Relaxed structures from a DFT study of these cases:
- rutile TiO2 with 2 Bi for Ti and 1 O vacancy in 16 formula units; lowest arrangement found, stress-free
- anatase TiO2 with 2 Bi for Ti and 1 O vacancy in 16 formula units; lowest arrangement found, stress-free
- α-PbO2-type TiO2 with 2 Bi for Ti and 1 O vacancy in 16 formula units; lowest arrangement found, stress-free
- brookite TiO2 with 2 Bi for Ti and 1 O vacancy in 16 formula units; lowest arrangement found, stress-free

They can include metastable forms, forms that only their symmetry keeps from distorting, and reference structures, such as a clean host or a free molecule. Many lattices were held, and may come from another functional. Learned potentials proposed many of the starting structures, and made any amorphous part.

A crystal, started in the rutile structure (Bi2Ti14O31), loosely relaxed in PBEsol with the lattice free:
{"group": "Cm", "cell": {"a": 12.047, "b": 13.034, "c": 8.931, "beta": 130.91}, "sites": [["Bi", "2a", 0.105, 0.5, 0.4386], ["Bi", "2a", 0.2338, 0.5, 0.9887], ["O", "2a", 0.0692, 0.5, 0.647], ["O", "2a", 0.1087, 0, 0.7044], ["O", "2a", 0.1427, 0, 0.2915], ["O", "2a", 0.3277, 0, 0.6684], ["O", "2a", 0.3531, 0.5, 0.6979], ["O", "2a", 0.3645, 0, 0.276], ["O", "2a", 0.4085, 0.5, 0.3313], ["O", "4b", 0.0858, 0.3981, 0.9974], ["O", "4b", 0.0861, 0.2483, 0.1877], ["O", "4b", 0.1109, 0.3342, 0.4907], ["O", "4b", 0.1174, 0.1004, 0.9884], ["O", "4b", 0.1185, 0.1486, 0.5013], ["O", "4b", 0.138, 0.2553, 0.7996], ["O", "4b", 0.331, 0.26, 0.1798], ["O", "4b", 0.3655, 0.1549, 0.4921], ["O", "4b", 0.3662, 0.3515, 0.5029], ["O", "4b", 0.3688, 0.0969, 0.0081], ["O", "4b", 0.387, 0.2466, 0.7971], ["O", "4b", 0.3871, 0.3963, 0.9932], ["Ti", "2a", 0.1079, 0, 0.463], ["Ti", "2a", 0.2401, 0, 0.0006], ["Ti", "2a", 0.3649, 0, 0.4838], ["Ti", "2a", 0.4167, 0.5, 0.5521], ["Ti", "2a", 0.4517, 0, 0.9358], ["Ti", "2a", 0.4881, 0.5, 0.9819], ["Ti", "4b", 0.0027, 0.2461, 0.5261], ["Ti", "4b", 0.1292, 0.25, 0.0124], ["Ti", "4b", 0.254, 0.2447, 0.5262], ["Ti", "4b", 0.3855, 0.2496, 0.0179]]}

A crystal, started in the rutile structure (Bi2Ti14O31), loosely relaxed in PBEsol with the lattice free:
{"group": "Cm", "cell": {"a": 13.209, "b": 11.945, "c": 9.349, "beta": 134.87}, "sites": [["Bi", "4b", 0.3962, 0.125, 0.4993], ["O", "2a", 0.2682, 0, 0.5011], ["O", "2a", 0.27, 0, 0.9848], ["O", "2a", 0.2804, 0.5, 0.4988], ["O", "2a", 0.2839, 0.5, 0.0116], ["O", "2a", 0.4607, 0.5, 0.9821], ["O", "2a", 0.4731, 0.5, 0.4963], ["O", "2a", 0.4752, 0, 0.013], ["O", "4b", 0.0194, 0.128, 0.7944], ["O", "4b", 0.0251, 0.3777, 0.3144], ["O", "4b", 0.0319, 0.1262, 0.3006], ["O", "4b", 0.0384, 0.3789, 0.8309], ["O", "4b", 0.2059, 0.1215, 0.1667], ["O", "4b", 0.2124, 0.3796, 0.6908], ["O", "4b", 0.2228, 0.3717, 0.2024], ["O", "4b", 0.2266, 0.1255, 0.6941], ["O", "4b", 0.2759, 0.2498, 0.9963], ["O", "4b", 0.2807, 0.2537, 0.4985], ["O", "4b", 0.4677, 0.2504, 0.9965], ["O", "4b", 0.4872, 0.276, 0.4986], ["Ti", "2a", 0.1003, 0, 0.9754], ["Ti", "2a", 0.1239, 0.5, 0.0241], ["Ti", "2a", 0.1286, 0, 0.4886], ["Ti", "2a", 0.146, 0.5, 0.498], ["Ti", "4b", 0.1121, 0.2502, 0.9993], ["Ti", "4b", 0.126, 0.2481, 0.4784], ["Ti", "4b", 0.3543, 0.1246, 0.9738], ["Ti", "4b", 0.3588, 0.375, 0.9849], ["Ti", "4b", 0.3854, 0.3774, 0.5002]]}

A crystal, started in the rutile structure (Bi2Ti14O31), relaxed in PBEsol with the lattice free:
{"group": "Cm", "cell": {"a": 12.104, "b": 13.101, "c": 8.876, "beta": 132.36}, "sites": [["Bi", "2a", 0.0042, 0.5, 0.5282], ["Bi", "2a", 0.117, 0.5, 0.9897], ["O", "2a", 0.0123, 0, 0.2977], ["O", "2a", 0.0287, 0.5, 0.3093], ["O", "2a", 0.2165, 0, 0.6887], ["O", "2a", 0.2513, 0.5, 0.7049], ["O", "2a", 0.2575, 0, 0.2964], ["O", "2a", 0.2832, 0.5, 0.3137], ["O", "2a", 0.4688, 0.5, 0.6983], ["O", "4b", 0.001, 0.1479, 0.507], ["O", "4b", 0.0059, 0.1, 0.0043], ["O", "4b", 0.0229, 0.2545, 0.801], ["O", "4b", 0.2209, 0.2588, 0.1889], ["O", "4b", 0.2448, 0.345, 0.4944], ["O", "4b", 0.2456, 0.098, 0.0032], ["O", "4b", 0.2541, 0.1466, 0.5022], ["O", "4b", 0.262, 0.3973, 0.9821], ["O", "4b", 0.2745, 0.2474, 0.7992], ["O", "4b", 0.4721, 0.2549, 0.1947], ["O", "4b", 0.4771, 0.1044, 0.0033], ["O", "4b", 0.4959, 0.1667, 0.4883], ["Ti", "2a", 0.0042, 0, 0.5286], ["Ti", "2a", 0.1309, 0, 0.0097], ["Ti", "2a", 0.2065, 0, 0.4617], ["Ti", "2a", 0.2415, 0.5, 0.4883], ["Ti", "2a", 0.3698, 0, 0.0016], ["Ti", "2a", 0.3768, 0.5, 0.9895], ["Ti", "4b", 0.0111, 0.2471, 0.0037], ["Ti", "4b", 0.1388, 0.2455, 0.5121], ["Ti", "4b", 0.2677, 0.2501, 0.012], ["Ti", "4b", 0.3852, 0.2569, 0.5076]]}

A crystal, started in the rutile structure (Bi2Ti14O31), relaxed in r2SCAN+rVV10 with the lattice free:
{"group": "Cm", "cell": {"a": 12.127, "b": 13.076, "c": 8.88, "beta": 132.57}, "sites": [["Bi", "2a", 0.0042, 0.5, 0.5277], ["Bi", "2a", 0.1147, 0.5, 0.9861], ["O", "2a", 0.014, 0, 0.2977], ["O", "2a", 0.028, 0.5, 0.3096], ["O", "2a", 0.2175, 0, 0.6893], ["O", "2a", 0.2506, 0.5, 0.7039], ["O", "2a", 0.2576, 0, 0.2947], ["O", "2a", 0.2814, 0.5, 0.3099], ["O", "2a", 0.4687, 0.5, 0.6961], ["O", "4b", 0.0015, 0.1481, 0.507], ["O", "4b", 0.0056, 0.0999, 0.0031], ["O", "4b", 0.0247, 0.2551, 0.8024], ["O", "4b", 0.2213, 0.2585, 0.1895], ["O", "4b", 0.2457, 0.3451, 0.4946], ["O", "4b", 0.2458, 0.0982, 0.0024], ["O", "4b", 0.2561, 0.1466, 0.5028], ["O", "4b", 0.2619, 0.3974, 0.9828], ["O", "4b", 0.2758, 0.2475, 0.7997], ["O", "4b", 0.4726, 0.2555, 0.1949], ["O", "4b", 0.4794, 0.1042, 0.0062], ["O", "4b", 0.4965, 0.1665, 0.4882], ["Ti", "2a", 0.0039, 0, 0.5255], ["Ti", "2a", 0.1291, 0, 0.0076], ["Ti", "2a", 0.2087, 0, 0.4625], ["Ti", "2a", 0.2421, 0.5, 0.4877], ["Ti", "2a", 0.3696, 0, 0.0026], ["Ti", "2a", 0.3763, 0.5, 0.9888], ["Ti", "4b", 0.0087, 0.2477, 0.0042], ["Ti", "4b", 0.1364, 0.2455, 0.5124], ["Ti", "4b", 0.2656, 0.2505, 0.0131], ["Ti", "4b", 0.3835, 0.2562, 0.5088]]}

A crystal, started in the rutile structure (Bi2Ti14O31), relaxed in LDA with the lattice free:
{"group": "Cm", "cell": {"a": 11.996, "b": 12.988, "c": 8.803, "beta": 132.57}, "sites": [["Bi", "2a", 0.0057, 0.5, 0.531], ["Bi", "2a", 0.1143, 0.5, 0.9858], ["O", "2a", 0.0129, 0, 0.2983], ["O", "2a", 0.0278, 0.5, 0.3092], ["O", "2a", 0.2194, 0, 0.6902], ["O", "2a", 0.2522, 0.5, 0.7049], ["O", "2a", 0.258, 0, 0.2957], ["O", "2a", 0.2835, 0.5, 0.3116], ["O", "2a", 0.4688, 0.5, 0.6977], ["O", "4b", 0.0026, 0.148, 0.5082], ["O", "4b", 0.0059, 0.1, 0.004], ["O", "4b", 0.0256, 0.2547, 0.8032], ["O", "4b", 0.2222, 0.2586, 0.1908], ["O", "4b", 0.2453, 0.3453, 0.4939], ["O", "4b", 0.2453, 0.0984, 0.002], ["O", "4b", 0.257, 0.1467, 0.5028], ["O", "4b", 0.261, 0.3972, 0.9807], ["O", "4b", 0.2764, 0.2474, 0.8001], ["O", "4b", 0.4727, 0.2558, 0.1958], ["O", "4b", 0.479, 0.1047, 0.0066], ["O", "4b", 0.4969, 0.1664, 0.4886], ["Ti", "2a", 0.005, 0, 0.5271], ["Ti", "2a", 0.1289, 0, 0.0077], ["Ti", "2a", 0.2092, 0, 0.4635], ["Ti", "2a", 0.2425, 0.5, 0.4875], ["Ti", "2a", 0.37, 0, 0.0046], ["Ti", "2a", 0.3773, 0.5, 0.9907], ["Ti", "4b", 0.0073, 0.2477, 0.0027], ["Ti", "4b", 0.1347, 0.2451, 0.5089], ["Ti", "4b", 0.2631, 0.2501, 0.0098], ["Ti", "4b", 0.3817, 0.2562, 0.5059]]}

A crystal, started in the columbite structure (Bi2Ti14O31), loosely relaxed in PBEsol with the lattice free:
{"group": "P-1", "cell": {"a": 7.134, "b": 7.33, "c": 9.877, "alpha": 90.15, "beta": 90.12, "gamma": 99.65}, "sites": [["Bi", "2i", 0.1313, 0.9059, 0.6215], ["O", "1f", 0.5, 0, 0.5], ["O", "2i", 0.0376, 0.6437, 0.7198], ["O", "2i", 0.0507, 0.1761, 0.0436], ["O", "2i", 0.0604, 0.6795, 0.2072], ["O", "2i", 0.0834, 0.1926, 0.5448], ["O", "2i", 0.1603, 0.0483, 0.2939], ["O", "2i", 0.1734, 0.5548, 0.959], ["O", "2i", 0.1767, 0.5742, 0.4664], ["O", "2i", 0.1786, 0.069, 0.8134], ["O", "2i", 0.3274, 0.4447, 0.7109], ["O", "2i", 0.3299, 0.9535, 0.045], ["O", "2i", 0.3325, 0.4421, 0.2128], ["O", "2i", 0.4282, 0.8203, 0.7838], ["O", "2i", 0.4458, 0.3333, 0.9643], ["O", "2i", 0.4468, 0.3371, 0.4571], ["O", "2i", 0.4477, 0.8203, 0.2824], ["Ti", "2i", 0.0798, 0.9025, 0.1223], ["Ti", "2i", 0.0817, 0.4116, 0.6274], ["Ti", "2i", 0.0938, 0.4101, 0.1223], ["Ti", "2i", 0.4037, 0.1194, 0.3566], ["Ti", "2i", 0.404, 0.5764, 0.8721], ["Ti", "2i", 0.4138, 0.5961, 0.3736], ["Ti", "2i", 0.4223, 0.103, 0.8843]]}

A crystal, started in the columbite structure (2 Bi, 31 O and 14 Ti atoms), relaxed in PBEsol with the lattice free:
47
Lattice="4.6361 5.5741 -0.0224 4.6122 -5.5542 0.0718 -0.0532 0.0843 -9.8666" pbc="T T T"
O 3.156 -3.153 -9.605
O 8.102 -0.574 -9.534
O 3.321 2.284 -9.501
O 3.519 -0.471 -9.446
Ti 2.27 -1.661 -8.701
Ti 4.541 1.157 -8.614
Bi 4.582 -4.412 -8.523
Ti 6.939 -1.627 -8.516
O 5.761 2.326 -7.94
O 1.129 -0.624 -7.656
O 5.726 -0.395 -7.703
O 6.114 -3.126 -7.63
O 3.463 -1.983 -7.124
O 3.553 0.829 -6.965
O 3.451 3.822 -7.02
Bi 7.036 1.65 -6.185
Ti 4.574 -0.865 -6.138
Ti 2.287 1.907 -6.091
Ti 4.814 4.546 -6.034
O 0.92 0.774 -5.455
O 5.861 -1.998 -5.273
O 5.953 3.384 -5.297
O 5.476 0.642 -5.174
O 3.459 -0.572 -4.542
O 8.148 -0.502 -4.541
O 3.344 2.266 -4.526
O 3.441 -3.295 -4.299
Ti 6.883 -1.642 -3.675
Ti 2.393 -1.717 -3.582
Ti 4.556 1.109 -3.621
Ti 4.623 -4.48 -3.541
O 1.012 -0.585 -2.931
O 5.833 2.227 -2.865
O 5.875 -3.328 -2.813
O 5.638 -0.568 -2.799
O 3.336 3.534 -2.135
O 3.353 -1.984 -2.023
O 3.522 0.75 -2.046
O 8.175 0.758 -2.033
Ti 4.606 4.632 -1.334
Ti 2.339 1.926 -1.247
Ti 6.844 1.871 -1.245
Ti 4.657 -0.918 -1.14
O 1.104 0.714 -0.515
O 5.839 3.565 -0.473
O 5.643 0.722 -0.405
O 5.846 -2.053 -0.287

A crystal, started in the columbite structure (2 Bi, 31 O and 14 Ti atoms), loosely relaxed in r2SCAN+rVV10 with the lattice free:
47
Lattice="4.6293 5.5714 -0.0197 4.6095 -5.5549 0.0709 -0.0551 0.081 -9.8783" pbc="T T T"
O 3.161 -3.151 -9.625
O 8.086 -0.576 -9.543
O 3.511 -0.472 -9.458
O 3.32 2.283 -9.513
Ti 2.264 -1.665 -8.71
Ti 4.539 1.154 -8.627
Bi 4.566 -4.411 -8.533
Ti 6.928 -1.636 -8.53
O 5.757 2.321 -7.94
O 1.126 -0.621 -7.671
O 5.723 -0.401 -7.712
O 6.098 -3.134 -7.643
O 3.459 -1.983 -7.129
O 3.551 0.825 -6.974
O 3.442 3.797 -7.02
Bi 7.029 1.642 -6.183
Ti 4.566 -0.866 -6.146
Ti 2.291 1.914 -6.107
Ti 4.81 4.538 -6.047
O 0.926 0.772 -5.458
O 5.849 -2.002 -5.275
O 5.944 3.377 -5.304
O 5.477 0.641 -5.175
O 3.449 -0.567 -4.547
O 8.142 -0.506 -4.545
O 3.342 2.268 -4.532
O 3.441 -3.293 -4.308
Ti 6.876 -1.645 -3.678
Ti 4.623 -4.483 -3.554
Ti 2.388 -1.719 -3.589
Ti 4.548 1.105 -3.626
O 1.015 -0.584 -2.929
O 5.823 2.226 -2.865
O 5.867 -3.331 -2.812
O 5.634 -0.569 -2.799
O 3.333 3.527 -2.133
O 3.349 -1.991 -2.028
O 3.514 0.742 -2.047
O 8.165 0.75 -2.038
Ti 4.598 4.631 -1.329
Ti 2.334 1.921 -1.246
Ti 6.841 1.868 -1.248
Ti 4.648 -0.921 -1.142
O 1.099 0.714 -0.498
O 5.825 3.56 -0.467
O 5.643 0.716 -0.402
O 5.835 -2.061 -0.285

A crystal, started in the columbite structure (2 Bi, 31 O and 14 Ti atoms), loosely relaxed in LDA with the lattice free:
47
Lattice="4.5946 5.5096 -0.0171 4.5788 -5.4965 0.0688 -0.0557 0.0767 -9.7944" pbc="T T T"
O 3.138 -3.119 -9.545
O 8.032 -0.582 -9.464
O 3.488 -0.469 -9.371
O 3.291 2.252 -9.426
Ti 2.235 -1.656 -8.635
Ti 4.506 1.126 -8.552
Bi 4.532 -4.369 -8.456
Ti 6.876 -1.628 -8.458
O 5.725 2.291 -7.877
O 6.055 -3.109 -7.581
O 1.102 -0.625 -7.596
O 5.68 -0.398 -7.644
O 3.431 -1.973 -7.076
O 3.526 0.806 -6.91
O 3.407 3.73 -6.948
Ti 4.528 -0.857 -6.091
Bi 6.99 1.61 -6.138
Ti 2.283 1.905 -6.051
Ti 4.766 4.483 -5.98
O 0.918 0.765 -5.414
O 5.909 3.338 -5.254
O 5.811 -1.981 -5.233
O 5.43 0.632 -5.135
O 3.432 -0.559 -4.505
O 8.081 -0.495 -4.509
O 3.32 2.246 -4.484
O 3.42 -3.256 -4.274
Ti 2.366 -1.708 -3.561
Ti 6.823 -1.636 -3.641
Ti 4.513 1.08 -3.59
Ti 4.599 -4.441 -3.534
O 1.005 -0.576 -2.914
O 5.835 -3.29 -2.795
O 5.587 -0.561 -2.776
O 5.785 2.204 -2.846
O 3.304 3.491 -2.112
O 3.323 -1.975 -2.008
O 3.493 0.728 -2.018
O 8.111 0.739 -2.022
Ti 4.568 4.59 -1.32
Ti 6.796 1.85 -1.243
Ti 2.317 1.912 -1.232
Ti 4.607 -0.905 -1.129
O 1.088 0.703 -0.509
O 5.79 3.519 -0.465
O 5.599 0.709 -0.398
O 5.802 -2.038 -0.281

A crystal, started in the brookite structure (2 Bi, 31 O and 14 Ti atoms), loosely relaxed in PBEsol with the lattice free:
47
Lattice="-0.0277 5.4441 5.1714 0.0168 5.48 -5.2096 -9.3955 0.0092 0.0397" pbc="T T T"
Ti -1.147 5.013 -4.525
O -9.273 6.368 -4.216
O -4.431 6.279 -3.463
Ti -5.807 5.029 -3.338
O -2.092 4.846 -2.821
O -7.049 6.244 -2.63
O -6.921 3.517 -2.363
O -2.339 7.454 -2.39
Ti -1.205 3.091 -2.158
Ti -3.388 5.876 -1.832
Ti -1.115 8.697 -1.783
O -9.273 1.879 -1.688
O -4.748 4.611 -1.65
O -9.136 7.467 -1.674
Bi -8.423 5.439 -1.161
O -4.634 1.916 -0.985
O -4.6 7.395 -0.938
Ti -5.871 3.263 -0.7
Ti -5.943 8.719 -0.718
O -1.345 3.842 -0.481
O -2.442 0.514 -0.287
O -2.632 6.01 -0.082
O -2.088 8.758 -0.098
O -6.784 10.431 0.129
O -7.298 2.221 0.157
O -6.834 4.91 0.175
O -7.17 7.747 0.276
Ti -3.547 7.705 0.621
Bi -3.209 2.379 0.81
O -9.332 6.276 0.897
O -4.792 9.037 0.911
O -4.995 3.61 0.957
Ti -1.286 5.086 0.957
O -0.123 3.629 1.719
O -4.64 6.305 1.657
O -0.03 9.06 1.67
Ti -5.958 4.997 1.835
Ti -8.16 2.367 1.88
Ti -8.088 7.654 1.854
O -2.556 7.469 2.361
O -2.281 4.713 2.469
O -6.906 3.442 2.815
O -7.24 6.152 2.791
Ti -3.636 5.957 3.306
O -4.841 4.642 3.528
O -0.062 4.649 4.299
Ti -8.169 6.032 4.513

A crystal, started in the brookite structure (2 Bi, 31 O and 14 Ti atoms), loosely relaxed in PBEsol with the lattice free:
47
Lattice="-0.032 5.458 5.2187 -0.0229 5.4688 -5.2303 -9.383 0.046 0.0082" pbc="T T T"
Ti -1.164 5.037 -4.48
O -9.281 6.421 -4.29
O -4.475 6.317 -3.595
Ti -5.842 4.993 -3.356
O -0.193 3.835 -3.313
O -7.069 6.258 -2.84
O -2.462 7.67 -2.817
O -2.168 4.937 -2.744
O -6.794 3.699 -2.202
Ti -1.344 3.104 -1.975
Ti -3.408 6.016 -1.88
O -9.261 7.505 -1.826
Ti -1.153 8.758 -1.825
O -4.714 4.741 -1.651
O -9.338 1.955 -1.608
Bi -8.23 5.623 -1.1
O -4.463 7.51 -1.027
O -4.499 1.997 -0.924
Ti -5.949 8.696 -0.786
Ti -5.736 3.374 -0.641
O -7.058 7.359 -0.33
O -2.473 0.691 -0.165
O -1.964 3.485 -0.23
O -2.646 6.06 -0.148
O -2.128 8.81 -0.145
O -7.173 2.18 0.103
O -6.905 10.214 0.179
O -6.722 4.787 0.332
Ti -3.55 7.723 0.61
O -0.136 6.154 0.736
Ti -3.408 2.163 0.813
Ti -1.456 4.959 0.929
O -4.618 3.607 0.986
O -4.879 8.962 0.95
O -0.099 3.667 1.637
O -4.6 6.34 1.711
Ti -8.144 2.426 1.764
Bi -8.103 7.704 1.752
Ti -5.803 4.944 1.937
O -2.557 7.548 2.362
O -2.181 4.896 2.59
O -6.786 3.382 2.727
O -7.158 5.984 2.947
Ti -3.561 6.055 3.407
O -4.752 4.701 3.609
O -0.088 4.644 4.368
Ti -8.113 6.039 4.556

A crystal, started in the brookite structure (2 Bi, 31 O and 14 Ti atoms), relaxed in PBEsol with the lattice free:
47
Lattice="-0.0157 5.4613 5.1535 0.049 5.5413 -5.2386 -9.3076 -0.028 0.0578" pbc="T T T"
O -6.877 5.063 -4.735
Ti -1.158 5.096 -4.406
O -9.18 6.402 -4.192
O -4.562 6.399 -3.439
Ti -5.796 5.008 -3.158
O -2.062 4.949 -2.707
O -2.475 7.678 -2.749
O -6.754 3.343 -2.36
O -7.075 6.043 -2.11
Ti -1.235 3.373 -1.75
Ti -3.422 6.081 -1.811
Ti -1.177 8.759 -1.843
O -4.686 4.707 -1.567
O -9.24 1.936 -1.532
O -9.206 7.457 -1.423
O -4.362 7.412 -0.874
O -4.483 2.023 -0.827
O -0.134 4.673 -0.808
Ti -5.867 3.304 -0.689
Bi -6.001 8.802 -0.741
Ti -8.159 5.989 -0.523
O -7.082 2.056 -0.075
O -2.213 3.394 -0.109
O -2.474 6.163 -0.116
O -2.114 8.954 -0.13
O -2.541 0.634 -0.046
O -6.856 4.741 0.281
O -7.138 7.332 0.515
Ti -3.329 7.832 0.724
Ti -3.519 2.282 0.835
Ti -1.27 5.027 0.851
O -4.722 9.143 0.954
O -4.855 3.572 1.128
O -9.288 6.308 1.111
O -4.528 6.505 1.648
O -0.086 9.104 1.683
O -0.31 3.65 1.785
Ti -5.734 5.248 1.792
Bi -7.911 2.319 1.939
Ti -8.221 7.738 2.021
O -2.218 4.968 2.509
O -2.512 7.695 2.47
O -7.223 5.788 2.877
O -4.787 4.836 3.432
Ti -3.422 6.102 3.399
O -0.149 4.655 4.334
Ti -8.167 5.958 4.482

A crystal, started in the brookite structure (2 Bi, 31 O and 14 Ti atoms), loosely relaxed in r2SCAN+rVV10 with the lattice free:
47
Lattice="-0.0141 5.4589 5.1582 0.0497 5.5399 -5.2444 -9.3 -0.0299 0.0571" pbc="T T T"
O -6.871 5.056 -4.745
Ti -1.149 5.091 -4.404
O -9.168 6.407 -4.192
O -4.562 6.399 -3.438
Ti -5.797 5.004 -3.167
O -2.064 4.945 -2.713
O -2.471 7.673 -2.748
O -6.743 3.337 -2.366
O -7.074 6.036 -2.121
Ti -1.231 3.364 -1.757
Ti -3.419 6.074 -1.812
Ti -1.176 8.76 -1.843
O -4.679 4.7 -1.57
O -9.239 1.925 -1.535
O -9.202 7.448 -1.431
O -4.364 7.408 -0.874
O -4.482 2.015 -0.823
O -0.13 4.664 -0.808
Bi -5.991 8.795 -0.751
Ti -5.859 3.301 -0.69
Ti -8.156 5.984 -0.535
O -7.079 2.056 -0.074
O -2.214 3.399 -0.107
O -2.469 6.164 -0.115
O -2.113 8.954 -0.129
O -2.53 0.64 -0.043
O -6.851 4.741 0.281
O -7.129 7.334 0.506
Ti -3.329 7.828 0.724
Ti -3.508 2.28 0.838
Ti -1.27 5.021 0.853
O -4.72 9.143 0.942
O -4.848 3.574 1.127
O -9.282 6.305 1.106
O -4.529 6.505 1.653
O -0.077 9.101 1.692
O -0.306 3.647 1.786
Ti -5.729 5.245 1.793
Bi -7.904 2.324 1.935
Ti -8.203 7.72 2.017
O -2.217 4.958 2.513
O -2.506 7.688 2.47
O -7.219 5.806 2.872
O -4.78 4.835 3.443
Ti -3.417 6.098 3.407
O -0.14 4.649 4.342
Ti -8.157 5.958 4.49

A crystal, started in the brookite structure (2 Bi, 31 O and 14 Ti atoms), loosely relaxed in LDA with the lattice free:
47
Lattice="-0.0131 5.4099 5.1159 0.0551 5.4773 -5.1878 -9.2327 -0.0352 0.0609" pbc="T T T"
O -6.826 4.99 -4.681
Ti -1.135 5.034 -4.358
O -9.093 6.329 -4.136
O -4.519 6.333 -3.403
Ti -5.747 4.941 -3.123
O -2.046 4.89 -2.676
O -2.438 7.587 -2.714
O -6.694 3.3 -2.342
O -7.006 5.976 -2.083
Ti -3.384 6.017 -1.792
Ti -1.169 8.682 -1.817
Ti -1.22 3.332 -1.736
O -9.161 1.906 -1.501
O -4.644 4.653 -1.539
O -9.098 7.385 -1.39
O -4.318 7.342 -0.864
O -4.441 1.996 -0.821
O -0.134 4.625 -0.797
Ti -5.811 3.274 -0.679
Bi -5.956 8.695 -0.729
Ti -8.104 5.932 -0.517
O -7.01 2.015 -0.072
O -2.194 3.362 -0.099
O -2.45 6.102 -0.107
O -2.084 8.862 -0.118
O -2.524 0.623 -0.04
O -6.826 4.657 0.286
O -7.018 7.192 0.556
Ti -3.296 7.749 0.734
Ti -3.491 2.254 0.832
Ti -1.262 4.965 0.847
O 0.017 6.283 1.047
O -4.675 9.051 0.956
O -4.815 3.549 1.118
O -4.471 6.438 1.641
O -0.078 9.003 1.68
O -0.298 3.614 1.767
Ti -5.715 5.219 1.755
Bi -7.824 2.309 1.921
Ti -8.139 7.625 2.022
O -2.198 4.895 2.505
O -2.481 7.605 2.466
O -7.179 5.742 2.854
O -4.78 4.789 3.398
Ti -3.409 6.033 3.379
O -0.149 4.612 4.3
Ti -8.102 5.898 4.466
